Relaxed structures from a DFT study of an adlayer of tmeda on Al/Co-terminated CoAl(110)

They can include metastable forms and reference structures, such as a clean host or a free molecule. Learned potentials proposed many of the starting structures, and made any amorphous part.

A slab (Al56C6Co56H16N2), relaxed in rev-vdW-DF2 with the first 56 atoms held:
136
Lattice="13.9062 0 0 -4.6354 11.472 0 0 0 25" pbc="T T F"
Al 0 0 6
Al 6.953 0 6
Co 4.635 0.819 6
Co 11.589 0.819 6
Al 2.318 1.639 6
Al 9.271 1.639 6
Co 0 2.458 6
Co 6.953 2.458 6
Al 4.635 3.278 6
Al 11.589 3.278 6
Co 2.318 4.097 6
Co 9.271 4.097 6
Al 0 4.917 6
Al 6.953 4.917 6
Co -2.318 5.736 6
Co 4.635 5.736 6
Al 2.318 6.555 6
Al 9.271 6.555 6
Co 0 7.375 6
Co 6.953 7.375 6
Al -2.318 8.194 6
Al 4.635 8.194 6
Co 2.318 9.014 6
Co 9.271 9.014 6
Al 0 9.833 6
Al 6.953 9.833 6
Co -2.318 10.653 6
Co 4.635 10.653 6
Al 3.477 0 8.007
Al 10.43 0 8.007
Co 1.159 0.819 8.007
Co 8.112 0.819 8.007
Al 5.794 1.639 8.007
Al 12.747 1.639 8.007
Co 3.477 2.458 8.007
Co 10.43 2.458 8.007
Al 1.159 3.278 8.007
Al 8.112 3.278 8.007
Co -1.159 4.097 8.007
Co 5.794 4.097 8.007
Al 3.477 4.917 8.007
Al 10.43 4.917 8.007
Co 1.159 5.736 8.007
Co 8.112 5.736 8.007
Al -1.159 6.555 8.007
Al 5.794 6.555 8.007
Co 3.477 7.375 8.007
Co 10.43 7.375 8.007
Al 1.159 8.194 8.007
Al 8.112 8.194 8.007
Co -1.159 9.014 8.007
Co 5.794 9.014 8.007
Al -3.477 9.833 8.007
Al 3.477 9.833 8.007
Co 1.159 10.653 8.007
Co 8.112 10.653 8.007
Al 0.004 0.006 10.01
Al 6.949 0.002 10.012
Co 4.635 0.816 9.992
Co 11.591 0.817 9.991
Al 2.318 1.639 10.017
Al 9.271 1.639 10.012
Co 0.001 2.462 9.992
Co 6.951 2.461 9.991
Al 4.631 3.271 10.01
Al 11.593 3.276 10.012
Co 2.319 4.096 9.99
Co 9.258 4.112 10.002
Al 0.003 4.918 10.013
Co -2.317 5.743 9.981
Co 4.63 5.729 9.974
Al 2.312 6.55 10.006
Co 0 7.375 9.987
Co 6.953 7.375 10.01
Al -2.312 8.2 10.006
Co 2.317 9.007 9.981
Co 9.276 9.02 9.974
Al -0.003 9.832 10.013
Co 4.649 10.637 10.002
Co -2.319 10.654 9.99
Al 6.962 4.918 10.058
Al 9.264 6.55 10.053
Al 4.643 8.2 10.053
Al 6.944 9.832 10.058
Co 1.155 0.826 11.94
Co 8.117 0.812 11.937
Co 3.48 2.452 11.94
Co 10.425 2.466 11.937
Co -1.149 4.104 11.935
Co 5.758 4.063 11.944
Co 1.162 5.736 11.938
Co 3.434 7.349 11.933
Co 10.472 7.401 11.933
Co -1.162 9.014 11.938
Co 1.149 10.646 11.935
Co 8.148 10.687 11.944
Al 10.456 4.913 12.037
Al 5.756 6.518 11.998
Al 8.15 8.232 11.998
Al 3.45 9.837 12.037
Al 3.471 -0.001 12.133
Al 10.435 0.018 12.079
Al 5.793 1.617 12.135
Al 12.749 1.661 12.135
Al 1.164 3.279 12.133
Al 8.106 3.259 12.079
Al 3.458 4.9 12.137
Al -1.14 6.557 12.125
Al 1.14 8.193 12.125
Al -3.458 9.85 12.137
Co 8.107 5.76 12.176
Co 5.798 8.989 12.176
N 8.151 5.913 14.434
H 5.651 6.738 14.378
H 8.253 8.01 14.378
N 5.753 8.835 14.434
H 10.172 6.574 14.508
H 3.732 8.173 14.506
H 9.953 4.796 14.614
H 3.95 9.951 14.613
H 6.339 4.801 14.692
H 7.564 9.947 14.693
H 7.835 3.869 14.872
C 9.547 5.769 14.924
C 4.356 8.978 14.923
H 6.067 10.879 14.873
C 7.705 7.246 14.954
C 6.199 7.502 14.953
C 7.362 4.836 15.088
C 6.541 9.911 15.088
H 9.566 5.823 16.031
H 8.07 7.332 15.996
H 5.834 7.416 15.996
H 4.337 8.924 16.03
H 7.345 4.987 16.185
H 6.558 9.76 16.186

A slab (Al56C6Co56H16N2), relaxed in rev-vdW-DF2 with the first 56 atoms held:
136
Lattice="13.9062 0 0 -4.6354 11.472 0 0 0 25" pbc="T T F"
Al 0 0 6
Al 6.953 0 6
Co 4.635 0.819 6
Co 11.589 0.819 6
Al 2.318 1.639 6
Al 9.271 1.639 6
Co 0 2.458 6
Co 6.953 2.458 6
Al 4.635 3.278 6
Al 11.589 3.278 6
Co 2.318 4.097 6
Co 9.271 4.097 6
Al 0 4.917 6
Al 6.953 4.917 6
Co -2.318 5.736 6
Co 4.635 5.736 6
Al 2.318 6.555 6
Al 9.271 6.555 6
Co 0 7.375 6
Co 6.953 7.375 6
Al -2.318 8.194 6
Al 4.635 8.194 6
Co 2.318 9.014 6
Co 9.271 9.014 6
Al 0 9.833 6
Al 6.953 9.833 6
Co -2.318 10.653 6
Co 4.635 10.653 6
Al 3.477 0 8.007
Al 10.43 0 8.007
Co 1.159 0.819 8.007
Co 8.112 0.819 8.007
Al 5.794 1.639 8.007
Al 12.747 1.639 8.007
Co 3.477 2.458 8.007
Co 10.43 2.458 8.007
Al 1.159 3.278 8.007
Al 8.112 3.278 8.007
Co -1.159 4.097 8.007
Co 5.794 4.097 8.007
Al 3.477 4.917 8.007
Al 10.43 4.917 8.007
Co 1.159 5.736 8.007
Co 8.112 5.736 8.007
Al -1.159 6.555 8.007
Al 5.794 6.555 8.007
Co 3.477 7.375 8.007
Co 10.43 7.375 8.007
Al 1.159 8.194 8.007
Al 8.112 8.194 8.007
Co -1.159 9.014 8.007
Co 5.794 9.014 8.007
Al -3.477 9.833 8.007
Al 3.477 9.833 8.007
Co 1.159 10.653 8.007
Co 8.112 10.653 8.007
Al 6.952 -0.001 10.016
Al 13.903 -0.001 10.015
Co 4.635 0.819 9.995
Co 11.599 0.826 10.009
Al 2.316 1.639 10.011
Al 9.27 1.637 10.002
Co -0.011 2.448 10.009
Co 6.949 2.456 9.988
Al 4.635 3.278 10.012
Al 11.588 3.278 10.022
Co 2.322 4.1 9.988
Co 9.282 4.108 10.009
Al 0.001 4.918 10.002
Al 6.955 4.917 10.011
Co 4.636 5.737 9.995
Co 11.578 5.73 10.009
Al 2.319 6.557 10.016
Al 9.274 6.556 10.015
Co 0.002 7.377 9.992
Co 6.953 7.377 9.991
Al -2.317 8.192 10.011
Al 4.636 8.194 10.016
Co 2.318 9.014 9.997
Co 9.271 9.014 9.985
Al 0 9.833 10.016
Al 6.953 9.835 10.01
Co -2.317 10.651 9.991
Co 4.633 10.651 9.992
Co 1.147 0.819 11.928
Co 8.115 0.82 11.937
Co 3.481 2.459 11.934
Co 10.419 2.452 11.919
Co -1.148 4.103 11.919
Co 5.79 4.097 11.934
Co 1.156 5.736 11.937
Co 8.124 5.737 11.928
Co 3.477 7.376 11.94
Co 10.432 7.37 11.931
Co -1.163 9.016 11.938
Co 5.799 9.012 11.938
Co 1.158 10.652 11.94
Co 8.109 10.658 11.931
Al 3.471 0.001 12.123
Al 5.797 1.638 12.132
Al 1.165 3.281 12.074
Al 8.106 3.275 12.074
Al 3.474 4.918 12.132
Al -1.157 6.559 12.101
Al 5.8 6.554 12.123
Al 1.156 8.192 12.132
Al 8.118 8.199 12.117
Al -3.482 9.829 12.117
Al 3.479 9.835 12.132
Al 5.793 11.469 12.101
Al 12.732 1.634 12.389
Al 10.446 4.922 12.39
H 10.357 2.721 14.286
H -1.085 3.834 14.286
H 0.64 0.652 14.748
N 12.761 1.789 14.689
H 0.883 2.417 14.747
H 8.389 4.14 14.748
N 10.417 4.766 14.69
H 8.634 5.904 14.749
H 10.896 0.803 14.99
C 12.344 3.173 15.043
C 10.835 3.382 15.043
H -1.623 5.752 14.99
H 10.849 6.794 15.025
H 7.696 11.233 15.025
C 0.253 1.606 15.136
C 9.02 4.95 15.137
C 11.938 0.743 15.328
C 11.242 5.812 15.328
H 10.411 3.114 16.03
H -1.139 3.441 16.03
H 0.303 1.61 16.241
H 8.97 4.945 16.242
H 11.977 0.828 16.43
H 11.203 5.727 16.43

A slab (Al56C6Co56H16N2), relaxed in rev-vdW-DF2 with the first 56 atoms held:
136
Lattice="13.9062 0 0 -4.6354 11.472 0 0 0 25" pbc="T T F"
Al 0 0 6
Al 6.953 0 6
Co 4.635 0.819 6
Co 11.589 0.819 6
Al 2.318 1.639 6
Al 9.271 1.639 6
Co 0 2.458 6
Co 6.953 2.458 6
Al 4.635 3.278 6
Al 11.589 3.278 6
Co 2.318 4.097 6
Co 9.271 4.097 6
Al 0 4.917 6
Al 6.953 4.917 6
Co -2.318 5.736 6
Co 4.635 5.736 6
Al 2.318 6.555 6
Al 9.271 6.555 6
Co 0 7.375 6
Co 6.953 7.375 6
Al -2.318 8.194 6
Al 4.635 8.194 6
Co 2.318 9.014 6
Co 9.271 9.014 6
Al 0 9.833 6
Al 6.953 9.833 6
Co -2.318 10.653 6
Co 4.635 10.653 6
Al 3.477 0 8.007
Al 10.43 0 8.007
Co 1.159 0.819 8.007
Co 8.112 0.819 8.007
Al 5.794 1.639 8.007
Al 12.747 1.639 8.007
Co 3.477 2.458 8.007
Co 10.43 2.458 8.007
Al 1.159 3.278 8.007
Al 8.112 3.278 8.007
Co -1.159 4.097 8.007
Co 5.794 4.097 8.007
Al 3.477 4.917 8.007
Al 10.43 4.917 8.007
Co 1.159 5.736 8.007
Co 8.112 5.736 8.007
Al -1.159 6.555 8.007
Al 5.794 6.555 8.007
Co 3.477 7.375 8.007
Co 10.43 7.375 8.007
Al 1.159 8.194 8.007
Al 8.112 8.194 8.007
Co -1.159 9.014 8.007
Co 5.794 9.014 8.007
Al -3.477 9.833 8.007
Al 3.477 9.833 8.007
Co 1.159 10.653 8.007
Co 8.112 10.653 8.007
Al 13.904 -0.001 10.015
Co 4.636 0.819 9.995
Co 11.599 0.826 10.009
Al 2.317 1.638 10.01
Al 9.27 1.637 10.002
Co -0.011 2.448 10.008
Co 6.949 2.455 9.988
Al 4.635 3.278 10.012
Al 11.589 3.278 10.022
Co 2.322 4.1 9.988
Co 9.282 4.108 10.008
Al 0.001 4.918 10.002
Al 6.954 4.917 10.01
Co 4.635 5.737 9.995
Co 11.578 5.73 10.009
Al 2.318 6.557 10.016
Al 9.274 6.556 10.015
Co 0.002 7.377 9.993
Co 6.953 7.377 9.991
Al -2.318 8.192 10.011
Al 4.636 8.194 10.016
Co 2.318 9.014 9.997
Co 9.271 9.014 9.985
Al 0 9.833 10.016
Al 6.953 9.836 10.011
Co -2.317 10.65 9.991
Co 4.634 10.651 9.993
Al 2.317 11.471 10.016
Co 1.147 0.818 11.928
Co 8.115 0.82 11.937
Co 3.481 2.459 11.934
Co 10.421 2.451 11.919
Co -1.15 4.104 11.919
Co 5.79 4.097 11.934
Co 1.156 5.736 11.937
Co 8.123 5.738 11.928
Co 3.478 7.376 11.94
Co 10.431 7.368 11.933
Co -1.163 9.015 11.938
Co 5.798 9.012 11.938
Co 1.158 10.652 11.94
Co 8.111 10.66 11.933
Al 3.471 0.001 12.123
Al 5.797 1.638 12.131
Al 1.165 3.281 12.071
Al 8.106 3.274 12.071
Al 3.474 4.918 12.131
Al -1.159 6.559 12.104
Al 5.8 6.554 12.123
Al 1.156 8.192 12.132
Al 8.117 8.2 12.118
Al -3.482 9.828 12.118
Al 3.479 9.835 12.132
Al 5.794 11.469 12.104
Al 12.735 1.637 12.393
Al 10.442 4.918 12.393
H 10.366 2.702 14.285
H -1.096 3.853 14.285
H 0.685 0.707 14.738
N 12.783 1.808 14.691
H 0.893 2.477 14.744
H 8.377 4.077 14.743
N 10.393 4.746 14.691
H 8.584 5.847 14.736
H 10.937 0.789 15.003
C 12.344 3.185 15.043
C 10.832 3.369 15.043
H -1.668 5.766 15.003
H 10.784 6.78 15.037
H 7.757 11.247 15.039
C 0.28 1.651 15.132
C 8.989 4.903 15.13
C 11.982 0.75 15.338
C 11.194 5.805 15.337
H 10.412 3.093 16.029
H -1.143 3.461 16.03
H 0.335 1.653 16.237
H 8.934 4.902 16.235
H 12.023 0.842 16.439
H 11.152 5.713 16.439

A slab (Al56C6Co56H16N2), relaxed in rev-vdW-DF2 with the first 56 atoms held:
136
Lattice="13.9062 0 0 -4.6354 11.472 0 0 0 25" pbc="T T F"
Al 0 0 6
Al 6.953 0 6
Co 4.635 0.819 6
Co 11.589 0.819 6
Al 2.318 1.639 6
Al 9.271 1.639 6
Co 0 2.458 6
Co 6.953 2.458 6
Al 4.635 3.278 6
Al 11.589 3.278 6
Co 2.318 4.097 6
Co 9.271 4.097 6
Al 0 4.917 6
Al 6.953 4.917 6
Co -2.318 5.736 6
Co 4.635 5.736 6
Al 2.318 6.555 6
Al 9.271 6.555 6
Co 0 7.375 6
Co 6.953 7.375 6
Al -2.318 8.194 6
Al 4.635 8.194 6
Co 2.318 9.014 6
Co 9.271 9.014 6
Al 0 9.833 6
Al 6.953 9.833 6
Co -2.318 10.653 6
Co 4.635 10.653 6
Al 3.477 0 8.007
Al 10.43 0 8.007
Co 1.159 0.819 8.007
Co 8.112 0.819 8.007
Al 5.794 1.639 8.007
Al 12.747 1.639 8.007
Co 3.477 2.458 8.007
Co 10.43 2.458 8.007
Al 1.159 3.278 8.007
Al 8.112 3.278 8.007
Co -1.159 4.097 8.007
Co 5.794 4.097 8.007
Al 3.477 4.917 8.007
Al 10.43 4.917 8.007
Co 1.159 5.736 8.007
Co 8.112 5.736 8.007
Al -1.159 6.555 8.007
Al 5.794 6.555 8.007
Co 3.477 7.375 8.007
Co 10.43 7.375 8.007
Al 1.159 8.194 8.007
Al 8.112 8.194 8.007
Co -1.159 9.014 8.007
Co 5.794 9.014 8.007
Al -3.477 9.833 8.007
Al 3.477 9.833 8.007
Co 1.159 10.653 8.007
Co 8.112 10.653 8.007
Al -0.003 0.007 10.012
Co 4.635 0.819 9.983
Co 11.589 0.819 9.996
Al 2.318 1.643 10.012
Al 9.273 1.632 10.012
Co 0.001 2.46 9.994
Co 6.948 2.459 9.979
Al 4.628 3.273 10.007
Al 11.589 3.274 10.012
Co 2.318 4.1 9.99
Co 9.26 4.12 9.999
Al 0.004 4.913 10.01
Al 6.961 4.924 10.05
Co 4.633 5.73 9.976
Co 11.57 5.75 10.002
Al 2.318 6.555 10.007
Co 0.002 7.381 9.976
Co 6.972 7.361 10.002
Al -2.326 8.187 10.05
Al 4.632 8.198 10.01
Co 2.317 9.011 9.99
Co 9.281 8.991 9.999
Al 0.007 9.838 10.007
Al 6.952 9.837 10.012
Co -2.313 10.652 9.979
Co 4.635 10.651 9.994
Al 2.318 11.468 10.012
Al 9.271 6.555 10.132
Co 1.164 0.837 11.936
Co 8.107 0.802 11.936
Co 3.473 2.462 11.938
Co 10.434 2.457 11.937
Co -1.163 4.094 11.931
Co 5.762 4.071 11.926
Co 1.175 5.74 11.933
Co 3.46 7.371 11.933
Co -1.126 9.04 11.926
Co 5.798 9.017 11.931
Co 1.163 10.649 11.938
Co 8.108 10.654 11.937
Al 8.118 3.231 12.024
Al -1.104 6.544 12.022
Al 5.74 6.567 12.022
Al -3.482 9.88 12.024
Al 3.485 0.02 12.111
Al 10.428 0.001 12.139
Al 5.786 1.619 12.111
Al 12.749 1.638 12.139
Al 1.157 3.286 12.134
Al 3.467 4.913 12.129
Al 10.43 4.9 12.072
Al 1.169 8.198 12.129
Al 8.112 8.211 12.072
Al 3.479 9.825 12.134
Co 8.033 5.711 12.213
Co 10.508 7.4 12.213
H 6.361 3.976 14.345
H -1.725 9.136 14.345
N 7.73 5.603 14.452
N 10.812 7.509 14.452
H 8.073 3.501 14.61
H -3.437 9.611 14.609
H 9.748 5.145 14.725
H -2.211 5.559 14.682
H 5.706 6.194 14.665
H -1.071 6.918 14.666
H 6.846 7.553 14.683
H 8.794 7.967 14.724
C 7.298 4.24 14.862
C -2.662 8.872 14.862
C 6.698 6.517 15.012
C -2.063 6.595 15.011
C 9.017 5.837 15.164
C 9.525 7.276 15.163
H 7.13 4.213 15.957
H -2.495 8.899 15.957
H 6.714 6.468 16.118
H -2.08 6.643 16.118
H 8.871 5.523 16.217
H 9.671 7.59 16.217

A slab (Al56C6Co56H16N2), relaxed in rev-vdW-DF2 with the first 56 atoms held:
136
Lattice="13.9062 0 0 -4.6354 11.472 0 0 0 25" pbc="T T F"
Al 0 0 6
Al 6.953 0 6
Co 4.635 0.819 6
Co 11.589 0.819 6
Al 2.318 1.639 6
Al 9.271 1.639 6
Co 0 2.458 6
Co 6.953 2.458 6
Al 4.635 3.278 6
Al 11.589 3.278 6
Co 2.318 4.097 6
Co 9.271 4.097 6
Al 0 4.917 6
Al 6.953 4.917 6
Co -2.318 5.736 6
Co 4.635 5.736 6
Al 2.318 6.555 6
Al 9.271 6.555 6
Co 0 7.375 6
Co 6.953 7.375 6
Al -2.318 8.194 6
Al 4.635 8.194 6
Co 2.318 9.014 6
Co 9.271 9.014 6
Al 0 9.833 6
Al 6.953 9.833 6
Co -2.318 10.653 6
Co 4.635 10.653 6
Al 3.477 0 8.007
Al 10.43 0 8.007
Co 1.159 0.819 8.007
Co 8.112 0.819 8.007
Al 5.794 1.639 8.007
Al 12.747 1.639 8.007
Co 3.477 2.458 8.007
Co 10.43 2.458 8.007
Al 1.159 3.278 8.007
Al 8.112 3.278 8.007
Co -1.159 4.097 8.007
Co 5.794 4.097 8.007
Al 3.477 4.917 8.007
Al 10.43 4.917 8.007
Co 1.159 5.736 8.007
Co 8.112 5.736 8.007
Al -1.159 6.555 8.007
Al 5.794 6.555 8.007
Co 3.477 7.375 8.007
Co 10.43 7.375 8.007
Al 1.159 8.194 8.007
Al 8.112 8.194 8.007
Co -1.159 9.014 8.007
Co 5.794 9.014 8.007
Al -3.477 9.833 8.007
Al 3.477 9.833 8.007
Co 1.159 10.653 8.007
Co 8.112 10.653 8.007
Al 0.011 0.008 10.033
Al 6.952 0.003 10.017
Co 4.632 0.826 9.985
Co 11.588 0.816 9.982
Al 9.266 1.641 10.01
Co 0.011 2.445 10.005
Co 6.951 2.46 9.993
Al 4.636 3.281 10.012
Al 11.583 3.282 10.014
Co 2.32 4.092 9.993
Co 9.269 4.096 9.993
Al 0.002 4.92 10.013
Al 6.953 4.921 10.019
Co -2.316 5.733 9.992
Co 4.634 5.736 9.993
Al 2.319 6.556 10.019
Al 9.268 6.553 10.016
Co 0.004 7.374 9.995
Co 6.962 7.382 10.007
Al -2.313 8.185 10.004
Al 4.635 8.191 10.006
Co 2.32 9.016 9.993
Co 9.251 9.008 10
Al 0.009 9.831 10.008
Al 6.949 9.828 10.016
Co -2.32 10.667 9.985
Co 4.632 10.654 9.985
Al 2.306 1.633 10.067
Co 8.113 0.829 11.939
Co 10.408 2.463 11.938
Co -1.152 4.107 11.934
Co 5.788 4.096 11.942
Co 1.155 5.738 11.943
Co 8.116 5.756 11.944
Co 3.485 7.385 11.938
Co 10.427 7.365 11.927
Co -1.147 9.017 11.927
Co 5.785 9.003 11.924
Co 1.16 10.65 11.939
Co 8.096 10.67 11.928
Al 3.494 -0.001 12.048
Al 12.704 1.67 12.045
Co 3.506 2.482 11.95
Al -3.453 9.789 11.98
Al 10.409 0.001 12.091
Al 5.807 1.638 12.129
Al 1.168 3.286 12.093
Al 8.103 3.295 12.134
Al 3.478 4.936 12.136
Al 10.43 4.915 12.129
Al -1.162 6.563 12.133
Al 5.802 6.551 12.115
Al 1.165 8.193 12.136
Al 3.476 9.84 12.126
Co 1.11 0.775 12.167
Al 8.129 8.203 12.365
H 8.066 10.682 13.863
H -3.251 9.892 14.397
N 1.035 0.492 14.47
H 2.718 1.773 14.649
N 8.231 8.717 14.64
H 6.144 9.08 14.598
H 3.101 0.027 14.681
H 12.984 1.316 14.735
C 8.513 10.178 14.771
H 0.416 2.477 14.869
H 10.187 7.923 14.902
C -3.929 10.578 14.934
C 2.385 0.792 15.014
H 6.612 7.41 15.017
C 0.102 1.453 15.108
H 8.855 6.809 15.235
C 6.87 8.469 15.159
C 9.188 7.849 15.354
H 7.928 10.576 15.621
H -3.658 10.508 16.007
H 2.358 0.79 16.121
H 0.109 1.319 16.208
H 6.812 8.72 16.236
H 9.235 8.095 16.432

A slab (Al56C12Co56H32N4), relaxed in rev-vdW-DF2 with the first 56 atoms held:
160
Lattice="13.9062 0 0 -4.6354 11.472 0 0 0 25" pbc="T T F"
Al 0 0 6
Al 6.953 0 6
Co 4.635 0.819 6
Co 11.589 0.819 6
Al 2.318 1.639 6
Al 9.271 1.639 6
Co 0 2.458 6
Co 6.953 2.458 6
Al 4.635 3.278 6
Al 11.589 3.278 6
Co 2.318 4.097 6
Co 9.271 4.097 6
Al 0 4.917 6
Al 6.953 4.917 6
Co -2.318 5.736 6
Co 4.635 5.736 6
Al 2.318 6.555 6
Al 9.271 6.555 6
Co 0 7.375 6
Co 6.953 7.375 6
Al -2.318 8.194 6
Al 4.635 8.194 6
Co 2.318 9.014 6
Co 9.271 9.014 6
Al 0 9.833 6
Al 6.953 9.833 6
Co -2.318 10.653 6
Co 4.635 10.653 6
Al 3.477 0 8.007
Al 10.43 0 8.007
Co 1.159 0.819 8.007
Co 8.112 0.819 8.007
Al 5.794 1.639 8.007
Al 12.747 1.639 8.007
Co 3.477 2.458 8.007
Co 10.43 2.458 8.007
Al 1.159 3.278 8.007
Al 8.112 3.278 8.007
Co -1.159 4.097 8.007
Co 5.794 4.097 8.007
Al 3.477 4.917 8.007
Al 10.43 4.917 8.007
Co 1.159 5.736 8.007
Co 8.112 5.736 8.007
Al -1.159 6.555 8.007
Al 5.794 6.555 8.007
Co 3.477 7.375 8.007
Co 10.43 7.375 8.007
Al 1.159 8.194 8.007
Al 8.112 8.194 8.007
Co -1.159 9.014 8.007
Co 5.794 9.014 8.007
Al -3.477 9.833 8.007
Al 3.477 9.833 8.007
Co 1.159 10.653 8.007
Co 8.112 10.653 8.007
Co 4.63 0.821 9.964
Co 11.583 0.821 9.963
Al 2.306 1.629 10.043
Al 9.259 1.629 10.043
Co 0 2.458 10.005
Co 6.953 2.458 10.005
Al 4.647 3.288 10.043
Al 11.6 3.288 10.043
Co 2.324 4.096 9.963
Co 9.277 4.096 9.964
Co -2.305 5.722 9.999
Co 4.648 5.722 9.998
Al 2.318 6.562 10.006
Al 9.272 6.562 10.006
Co 0.003 7.371 9.988
Co 6.956 7.371 9.988
Al -2.318 8.194 10.015
Al 4.636 8.194 10.015
Co 2.315 9.017 9.988
Co 9.268 9.017 9.988
Al -0.001 9.827 10.006
Al 6.953 9.827 10.006
Co -2.33 10.666 9.998
Co 4.623 10.666 9.998
Al 0.008 0 10.05
Al 6.961 0.001 10.05
Al -0.007 4.916 10.05
Al 6.946 4.916 10.051
Co 3.477 2.458 11.939
Co 10.43 2.458 11.939
Co 1.187 5.761 11.938
Co 8.14 5.762 11.939
Co 3.475 7.366 11.941
Co 10.428 7.366 11.941
Co -1.156 9.022 11.941
Co 5.796 9.022 11.941
Co 1.131 10.627 11.939
Co 8.085 10.627 11.938
Al 5.765 1.611 11.996
Al 12.717 1.612 11.995
Al 1.19 3.304 11.995
Al 8.142 3.306 11.996
Al 3.471 4.928 12.044
Al 10.424 4.927 12.045
Al -1.153 11.461 12.045
Al 5.8 11.46 12.043
Al -1.157 6.584 12.075
Al 5.796 6.583 12.076
Al 1.159 8.194 12.141
Al 8.112 8.194 12.141
Al -3.478 9.805 12.074
Al 3.475 9.805 12.075
Co 1.136 0.826 12.158
Co 8.092 0.827 12.158
Co -1.136 4.09 12.158
Co 5.815 4.088 12.158
H 5.621 1.913 14.405
H 12.57 1.925 14.404
H 1.339 2.99 14.405
H 8.287 3 14.405
N 1.089 0.913 14.482
N 8.055 0.921 14.484
N -1.087 4.001 14.483
N 5.853 3.992 14.485
H 3.152 1.374 14.597
H 10.113 1.404 14.587
H 3.796 3.509 14.587
H 10.756 3.539 14.597
H 0.814 4.969 14.637
H 8.459 11.417 14.636
H 7.745 4.975 14.652
H 4.158 5.255 14.669
H 11.137 5.282 14.671
H -1.864 11.104 14.67
H 5.115 11.13 14.668
H 1.528 11.41 14.651
H -0.591 6.017 14.863
H 6.331 6.012 14.869
H -4.043 10.369 14.862
H 2.942 10.373 14.868
C 2.449 0.63 14.997
C 9.42 0.654 14.993
C 0.744 2.274 14.996
C 7.699 2.28 14.997
C -0.742 2.64 14.996
C 6.209 2.633 14.997
C 4.489 4.258 14.994
C 11.459 4.283 14.998
C -0.19 5.018 15.081
C 6.738 5.016 15.089
C -4.444 11.368 15.08
C 2.535 11.369 15.088
H 1.116 2.343 16.04
H 8.07 2.353 16.041
H 5.839 2.56 16.041
H 12.793 2.57 16.039
H 2.455 0.669 16.107
H 9.43 0.696 16.103
H 4.478 4.215 16.104
H 11.453 4.244 16.107
H 0.135 0.027 16.181
H 7.12 0.028 16.189
H -0.134 4.887 16.181
H 6.788 4.885 16.19
